Relaxed structures from a DFT study of interstitial Ta at the 30° Shockley partial in Si (Fd-3m)

They can include metastable forms and reference structures, such as a clean host or a free molecule. Learned potentials proposed many of the starting structures, and made any amorphous part.

The defect in the dipole's cell (Si576Ta, charge -1), relaxed in r2SCAN:
577
Lattice="20.5541 -18.8822 0.9265 19.5229 18.8822 -0.7957 0 0 15.3992" pbc="T T T"
Si 11.988 6.651 -0.264
Si 12.001 9.031 -0.301
Si 27.567 9.825 -0.266
Si 25.383 6.671 -0.179
Si 25.362 9.02 -0.186
Si 14.236 9.825 -0.195
Si 14.26 12.196 -0.153
Si 16.551 3.534 -0.085
Si 23.229 3.529 -0.078
Si 16.499 5.89 -0.15
Si 23.173 5.882 -0.128
Si 18.725 6.669 -0.123
Si 18.706 9.026 -0.136
Si 20.93 9.807 -0.134
Si 20.938 12.164 -0.104
Si 23.157 12.949 -0.132
Si 16.504 12.953 -0.102
Si 23.194 15.306 -0.066
Si 21.02 2.741 -0.05
Si 16.561 15.311 -0.033
Si 18.803 16.108 -0.016
Si 12.38 -0.41 0.141
Si 18.916 -0.397 0.08
Si 14.553 0.389 0.068
Si 21.121 0.387 0.056
Si 25.765 -2.751 0.221
Si 12.422 -2.778 0.265
Si 28.079 -6.68 0.4
Si 10.288 -6.034 0.435
Si 10.284 -3.726 0.436
Si 8.048 -6.726 0.555
Si 30.307 -5.909 0.594
Si 30.233 -3.446 0.563
Si 5.878 -2.773 0.671
Si 5.952 -0.391 0.849
Si 32.614 -2.741 0.868
Si 3.787 0.41 0.941
Si 39.554 -0.407 1.069
Si 37.365 0.402 1.127
Si 4.064 2.765 1.162
Si 6.332 3.531 1.244
Si 32.803 -0.395 1.272
Si 6.377 5.895 1.32
Si 33.114 3.613 1.433
Si 33.133 5.95 1.48
Si 8.626 6.65 1.521
Si 30.904 2.878 1.647
Si 28.701 6.719 1.607
Si 28.687 9.056 1.631
Si 10.884 9.825 1.603
Si 9.186 -0.623 1.717
Si 10.951 2.696 1.682
Si 13.138 5.878 1.686
Si 26.506 5.896 1.733
Si 15.359 9.033 1.74
Si 24.254 9.801 1.749
Si 24.352 2.742 1.845
Si 13.176 3.516 1.764
Si 26.55 3.543 1.779
Si 19.843 5.881 1.81
Si 15.368 6.67 1.761
Si 22.06 6.664 1.798
Si 22.038 9.017 1.787
Si 17.592 9.811 1.787
Si 24.253 12.149 1.775
Si 17.614 12.171 1.821
Si 19.841 12.953 1.835
Si 28.827 -0.354 1.922
Si 24.484 0.387 1.926
Si 17.68 2.745 1.862
Si 19.898 3.526 1.865
Si 19.89 15.31 1.902
Si 22.115 16.107 1.883
Si 15.598 -0.4 2.042
Si 22.277 -0.401 1.971
Si 11.246 0.369 2.038
Si 17.803 0.392 2.002
Si 17.966 -16.111 2.098
Si 20.191 -15.318 2.079
Si 20.18 -3.535 2.11
Si 15.724 -2.753 2.127
Si 22.398 -2.754 2.11
Si 20.24 -12.96 2.15
Si 15.822 -12.155 2.203
Si 22.469 -12.177 2.167
Si 15.822 -9.807 2.229
Si 22.486 -9.817 2.196
Si 18.038 -9.025 2.192
Si 24.718 -9.04 2.243
Si 18.015 -6.672 2.179
Si 24.707 -6.677 2.224
Si 13.569 -5.905 2.242
Si 20.232 -5.889 2.168
Si 13.526 -3.552 2.192
Si 26.877 -3.536 2.202
Si 11.387 -9.064 2.348
Si 26.941 -5.898 2.298
Si 9.17 -2.883 2.327
Si 30.894 0.619 2.257
Si 29.203 -9.852 2.404
Si 11.374 -6.726 2.371
Si 29.078 -2.672 2.372
Si 31.472 -6.687 2.496
Si 6.942 -5.956 2.499
Si 6.962 -3.617 2.546
Si 33.707 -5.912 2.689
Si 33.767 -3.554 2.74
Si 7.256 0.366 2.697
Si 36.023 -2.78 2.83
Si 2.719 -0.406 2.86
Si 0.528 0.399 2.913
Si 36.285 -0.421 3.037
Si 34.116 0.374 3.119
Si 7.478 2.707 3.152
Si 34.197 2.757 3.304
Si 32.027 6.718 3.424
Si 9.748 3.434 3.538
Si 29.793 3.718 3.541
Si 9.754 5.824 3.481
Si 29.787 6.026 3.543
Si 11.999 9.015 3.547
Si 11.993 6.639 3.589
Si 27.581 9.811 3.584
Si 14.319 2.736 3.731
Si 27.652 2.773 3.708
Si 16.494 5.884 3.702
Si 23.183 5.882 3.719
Si 18.721 6.666 3.728
Si 25.393 6.676 3.666
Si 18.707 9.024 3.713
Si 25.368 9.025 3.662
Si 14.235 9.81 3.657
Si 20.932 9.807 3.716
Si 14.26 12.178 3.691
Si 20.948 12.165 3.747
Si 23.169 12.951 3.718
Si 27.696 0.406 3.831
Si 21.028 2.741 3.798
Si 16.545 3.526 3.767
Si 23.237 3.527 3.769
Si 16.501 12.951 3.751
Si 16.562 15.311 3.824
Si 23.218 15.309 3.779
Si 18.797 16.105 3.845
Si 18.958 -0.395 3.916
Si 25.525 -0.401 3.903
Si 14.44 0.386 3.95
Si 21.163 0.388 3.893
Si 21.276 -16.115 3.996
Si 16.88 -15.314 4.044
Si 23.518 -15.32 4.022
Si 19.055 -2.749 4.022
Si 12.226 -0.428 4.048
Si 16.916 -12.958 4.11
Si 23.576 -12.961 4.095
Si 19.135 -12.172 4.084
Si 19.144 -9.815 4.114
Si 21.368 -9.033 4.118
Si 21.348 -6.676 4.104
Si 16.901 -5.891 4.104
Si 23.574 -5.899 4.132
Si 16.847 -3.539 4.05
Si 23.52 -3.543 4.062
Si 12.415 -2.773 4.123
Si 25.739 -2.75 4.099
Si 25.818 -12.186 4.162
Si 12.508 -9.833 4.244
Si 25.845 -9.818 4.183
Si 14.712 -9.028 4.163
Si 14.691 -6.679 4.155
Si 28.086 -9.04 4.302
Si 28.097 -6.661 4.252
Si 10.244 -5.914 4.292
Si 10.225 -3.553 4.299
Si 30.362 -3.468 4.3
Si 8.045 -6.725 4.407
Si 30.341 -5.856 4.365
Si 5.92 -2.791 4.513
Si 6.133 -0.429 4.637
Si 32.645 -2.741 4.652
Si 3.926 0.393 4.745
Si 30.938 0.608 4.712
Si 32.988 -0.41 5.024
Si 39.491 -0.408 4.956
Si 37.297 0.395 5.02
Si 4.084 2.757 5.002
Si 6.347 3.522 5.077
Si 6.386 5.89 5.161
Si 33.134 3.609 5.251
Si 33.139 5.947 5.323
Si 30.933 2.862 5.37
Si 8.632 6.648 5.366
Si 10.879 9.839 5.437
Si 10.923 2.681 5.547
Si 13.129 5.864 5.543
Si 28.697 6.723 5.506
Si 28.687 9.059 5.505
Si 13.161 3.498 5.621
Si 26.541 3.552 5.632
Si 26.498 5.903 5.59
Si 15.362 6.659 5.613
Si 22.062 6.663 5.644
Si 15.357 9.022 5.591
Si 22.038 9.016 5.636
Si 17.591 9.804 5.637
Si 24.253 9.798 5.598
Si 24.251 12.146 5.631
Si 28.988 -0.36 5.683
Si 17.686 2.744 5.708
Si 24.345 2.745 5.704
Si 19.902 3.527 5.712
Si 19.845 5.881 5.657
Si 17.613 12.163 5.669
Si 19.843 12.951 5.681
Si 19.904 15.308 5.746
Si 22.129 16.108 5.725
Si 15.633 -0.402 5.846
Si 17.829 0.392 5.822
Si 24.446 0.391 5.826
Si 20.181 -15.318 5.935
Si 22.248 -0.401 5.851
Si 17.953 -16.117 5.954
Si 20.235 -12.96 6.003
Si 15.825 -12.155 6.049
Si 22.465 -12.172 6.02
Si 22.487 -9.813 6.047
Si 18.036 -9.025 6.043
Si 18.01 -6.672 6.032
Si 20.226 -5.891 6.021
Si 13.533 -3.555 6.04
Si 20.169 -3.536 5.961
Si 15.73 -2.755 5.968
Si 22.384 -2.755 5.965
Si 11.09 0.349 5.989
Si 15.821 -9.806 6.079
Si 24.721 -9.033 6.095
Si 24.716 -6.669 6.071
Si 13.574 -5.907 6.084
Si 26.954 -5.881 6.148
Si 26.92 -3.513 6.056
Si 29.161 -2.693 6.136
Si 11.387 -9.066 6.173
Si 11.378 -6.73 6.172
Si 29.203 -9.851 6.254
Si 31.446 -6.662 6.336
Si 9.144 -2.873 6.306
Si 6.937 -5.958 6.355
Si 6.944 -3.621 6.425
Si 33.692 -5.901 6.529
Si 33.737 -3.532 6.597
Si 36 -2.769 6.676
Si 2.778 -0.404 6.656
Si 0.585 0.399 6.721
Si 7.092 0.396 6.652
Si 36.154 -0.404 6.932
Si 9.142 -0.62 6.962
Si 33.945 0.415 7.04
Si 7.449 2.726 7.022
Si 34.158 2.778 7.164
Si 9.746 5.834 7.335
Si 32.03 6.716 7.27
Si 9.733 3.445 7.394
Si 29.853 3.543 7.378
Si 29.831 5.904 7.384
Si 11.985 6.652 7.435
Si 11.99 9.034 7.392
Si 27.567 9.826 7.434
Si 27.659 2.77 7.547
Si 25.382 6.674 7.52
Si 25.362 9.022 7.514
Si 14.232 9.811 7.502
Si 14.251 12.179 7.532
Si 27.85 0.425 7.622
Si 14.334 2.732 7.576
Si 16.553 3.53 7.615
Si 23.228 3.53 7.623
Si 16.501 5.886 7.551
Si 23.173 5.882 7.572
Si 18.726 6.666 7.577
Si 18.708 9.022 7.564
Si 20.931 9.806 7.566
Si 20.939 12.163 7.599
Si 23.159 12.949 7.57
Si 16.496 12.952 7.591
Si 23.198 15.305 7.635
Si 25.638 -0.395 7.724
Si 21.019 2.741 7.65
Si 16.565 15.312 7.656
Si 18.806 16.105 7.681
Si 21.289 -16.115 7.839
Si 12.38 -0.411 7.841
Si 18.915 -0.398 7.779
Si 14.553 0.387 7.768
Si 21.12 0.387 7.757
Si 16.86 -15.319 7.898
Si 23.529 -15.322 7.861
Si 23.582 -12.962 7.939
Si 19.13 -12.174 7.936
Si 21.352 -6.674 7.95
Si 16.838 -3.537 7.903
Si 23.525 -3.535 7.903
Si 19.044 -2.751 7.875
Si 25.749 -2.745 7.937
Si 16.908 -12.961 7.962
Si 25.824 -12.191 8.006
Si 19.144 -9.816 7.963
Si 25.846 -9.821 8.031
Si 14.706 -9.032 8.014
Si 21.367 -9.032 7.968
Si 14.681 -6.683 8.008
Si 16.891 -5.891 7.956
Si 23.578 -5.894 7.978
Si 12.422 -2.778 7.965
Si 12.493 -9.819 8.093
Si 28.09 -6.656 8.11
Si 10.288 -6.034 8.135
Si 10.284 -3.726 8.136
Si 30.338 -3.447 8.143
Si 28.085 -9.037 8.151
Si 30.328 -5.837 8.222
Si 8.048 -6.725 8.256
Si 5.88 -2.772 8.371
Si 32.611 -2.721 8.52
Si 5.952 -0.391 8.549
Si 3.788 0.411 8.641
Si 39.551 -0.408 8.766
Si 37.36 0.396 8.819
Si 4.065 2.766 8.863
Si 6.333 3.534 8.943
Si 32.824 -0.383 8.98
Si 6.378 5.899 9.02
Si 33.114 3.608 9.13
Si 33.132 5.946 9.177
Si 8.627 6.657 9.22
Si 28.701 6.718 9.306
Si 28.688 9.055 9.329
Si 10.873 9.862 9.285
Si 9.186 -0.624 9.417
Si 10.95 2.695 9.381
Si 30.907 2.867 9.35
Si 13.138 5.876 9.382
Si 26.504 5.9 9.431
Si 15.356 9.029 9.439
Si 24.253 9.801 9.449
Si 24.352 2.744 9.546
Si 13.176 3.514 9.462
Si 26.549 3.548 9.479
Si 19.843 5.881 9.511
Si 15.368 6.668 9.459
Si 22.06 6.664 9.498
Si 22.038 9.017 9.488
Si 17.589 9.808 9.484
Si 24.254 12.149 9.476
Si 17.6 12.167 9.52
Si 19.832 12.952 9.532
Si 28.829 -0.367 9.63
Si 24.482 0.39 9.634
Si 17.68 2.744 9.563
Si 19.898 3.526 9.566
Si 19.891 15.309 9.599
Si 22.115 16.107 9.583
Si 15.598 -0.401 9.742
Si 22.275 -0.4 9.672
Si 11.246 0.369 9.737
Si 17.803 0.391 9.703
Si 17.964 -16.116 9.794
Si 20.189 -15.319 9.777
Si 20.239 -12.962 9.85
Si 20.174 -3.535 9.807
Si 15.725 -2.754 9.827
Si 22.39 -2.754 9.81
Si 15.82 -12.157 9.903
Si 22.468 -12.178 9.867
Si 15.821 -9.808 9.928
Si 22.484 -9.818 9.895
Si 18.037 -9.026 9.891
Si 24.715 -9.039 9.943
Si 18.014 -6.673 9.878
Si 24.704 -6.678 9.919
Si 13.57 -5.905 9.942
Si 20.231 -5.89 9.867
Si 13.527 -3.552 9.892
Si 26.88 -3.533 9.904
Si 11.388 -9.065 10.047
Si 26.934 -5.894 10.006
Si 9.171 -2.883 10.028
Si 29.095 -2.703 9.969
Si 30.899 0.606 9.964
Si 29.201 -9.841 10.108
Si 11.375 -6.727 10.071
Si 31.445 -6.632 10.197
Si 6.942 -5.955 10.2
Si 6.962 -3.617 10.247
Si 33.698 -5.899 10.374
Si 33.749 -3.54 10.424
Si 7.256 0.367 10.397
Si 36.013 -2.772 10.507
Si 2.716 -0.406 10.559
Si 0.525 0.398 10.611
Si 36.289 -0.418 10.737
Si 34.127 0.39 10.825
Si 7.477 2.708 10.851
Si 34.201 2.769 11.004
Si 32.029 6.716 11.123
Si 9.748 3.436 11.237
Si 29.796 3.716 11.241
Si 9.752 5.828 11.178
Si 29.788 6.024 11.241
Si 12.001 9.027 11.218
Si 11.99 6.646 11.279
Si 27.582 9.811 11.283
Si 14.319 2.736 11.43
Si 27.653 2.775 11.403
Si 16.494 5.886 11.402
Si 23.183 5.882 11.419
Si 18.721 6.667 11.428
Si 25.393 6.677 11.366
Si 18.705 9.024 11.413
Si 25.368 9.026 11.362
Si 14.233 9.818 11.35
Si 20.929 9.808 11.416
Si 14.228 12.186 11.389
Si 20.942 12.165 11.445
Si 16.478 12.948 11.446
Si 23.166 12.951 11.417
Si 27.7 0.412 11.528
Si 21.028 2.742 11.498
Si 16.544 3.528 11.467
Si 23.237 3.528 11.47
Si 16.551 15.306 11.498
Si 23.216 15.309 11.48
Si 18.79 16.105 11.537
Si 18.958 -0.396 11.617
Si 25.53 -0.4 11.604
Si 14.44 0.386 11.649
Si 21.163 0.389 11.595
Si 21.275 -16.116 11.695
Si 16.883 -15.31 11.741
Si 23.516 -15.321 11.721
Si 19.056 -2.75 11.723
Si 12.227 -0.428 11.747
Si 16.918 -12.955 11.809
Si 23.575 -12.962 11.795
Si 19.137 -12.17 11.783
Si 19.145 -9.814 11.812
Si 21.368 -9.032 11.817
Si 21.349 -6.676 11.801
Si 16.903 -5.892 11.804
Si 23.574 -5.898 11.83
Si 16.849 -3.539 11.751
Si 23.517 -3.542 11.756
Si 12.416 -2.774 11.823
Si 25.734 -2.751 11.793
Si 25.816 -12.185 11.861
Si 12.509 -9.835 11.943
Si 25.841 -9.818 11.881
Si 14.713 -9.028 11.863
Si 14.693 -6.679 11.855
Si 30.324 -3.376 11.924
Si 28.076 -9.027 11.999
Si 28.081 -6.648 11.964
Si 10.245 -5.914 11.992
Si 10.226 -3.553 12
Si 8.046 -6.725 12.107
Si 30.29 -5.816 12.06
Si 5.918 -2.791 12.213
Si 32.596 -2.645 12.258
Si 6.132 -0.429 12.336
Si 3.924 0.392 12.444
Si 30.953 0.615 12.418
Si 33.007 -0.383 12.737
Si 39.49 -0.408 12.656
Si 37.3 0.402 12.719
Si 4.082 2.756 12.702
Si 6.345 3.521 12.776
Si 6.383 5.888 12.86
Si 33.137 3.614 12.955
Si 33.142 5.95 13.024
Si 30.936 2.867 13.074
Si 8.629 6.647 13.066
Si 10.878 9.797 13.126
Si 10.922 2.683 13.246
Si 13.128 5.871 13.237
Si 28.697 6.723 13.203
Si 28.688 9.059 13.203
Si 13.159 3.503 13.318
Si 26.541 3.552 13.329
Si 26.499 5.902 13.288
Si 15.361 6.667 13.311
Si 22.063 6.663 13.344
Si 15.352 9.031 13.289
Si 22.037 9.016 13.335
Si 17.588 9.807 13.335
Si 24.253 9.798 13.298
Si 24.249 12.146 13.329
Si 29.001 -0.363 13.363
Si 17.685 2.746 13.408
Si 24.346 2.745 13.403
Si 19.901 3.528 13.412
Si 19.845 5.882 13.357
Si 17.603 12.167 13.365
Si 19.835 12.951 13.377
Si 19.894 15.309 13.443
Si 22.122 16.108 13.423
Si 15.633 -0.4 13.546
Si 17.829 0.393 13.522
Si 24.448 0.391 13.524
Si 20.182 -15.316 13.634
Si 22.251 -0.402 13.55
Si 17.954 -16.111 13.653
Si 20.236 -12.959 13.702
Si 15.827 -12.152 13.749
Si 22.464 -12.172 13.719
Si 22.487 -9.813 13.745
Si 18.039 -9.023 13.743
Si 18.014 -6.671 13.732
Si 20.231 -5.89 13.72
Si 13.534 -3.555 13.74
Si 20.174 -3.536 13.662
Si 26.924 -3.524 13.729
Si 15.732 -2.754 13.669
Si 22.389 -2.755 13.665
Si 11.09 0.35 13.687
Si 15.824 -9.804 13.779
Si 24.719 -9.033 13.794
Si 24.713 -6.669 13.772
Si 13.576 -5.908 13.784
Si 29.124 -2.664 13.849
Si 29.186 -9.852 13.949
Si 11.388 -9.067 13.872
Si 11.379 -6.731 13.871
Si 26.941 -5.885 13.854
Si 9.144 -2.872 14.005
Si 31.419 -6.746 14.071
Si 6.936 -5.959 14.054
Ta 31.466 -4.257 14.076
Si 6.944 -3.622 14.124
Si 33.707 -5.904 14.258
Si 33.811 -3.481 14.328
Si 36.038 -2.74 14.363
Si 2.777 -0.405 14.356
Si 0.584 0.398 14.42
Si 7.091 0.396 14.351
Si 36.156 -0.378 14.638
Si 9.142 -0.62 14.661
Si 7.448 2.726 14.721
Si 33.945 0.434 14.757
Si 34.167 2.794 14.87
Si 9.747 5.834 15.034
Si 32.03 6.717 14.97
Si 9.733 3.445 15.094
Si 29.848 3.548 15.074
Si 29.83 5.907 15.084
Si 27.657 2.766 15.244
Si 27.856 0.419 15.301
Si 14.332 2.737 15.275
Si 25.644 -0.399 15.416
Si 21.287 -16.117 15.538
Si 16.867 -15.309 15.6
Si 23.526 -15.326 15.561
Si 23.577 -12.968 15.638
Si 19.134 -12.169 15.636
Si 16.841 -3.537 15.603
Si 23.535 -3.534 15.604
Si 19.049 -2.751 15.576
Si 16.913 -12.954 15.662
Si 25.818 -12.198 15.706
Si 19.148 -9.813 15.663
Si 25.839 -9.833 15.729
Si 14.707 -9.032 15.714
Si 21.371 -9.029 15.668
Si 14.682 -6.682 15.708
Si 21.356 -6.672 15.651
Si 16.893 -5.891 15.656
Si 23.581 -5.892 15.68
Si 12.494 -9.819 15.793
Si 28.072 -9.051 15.851
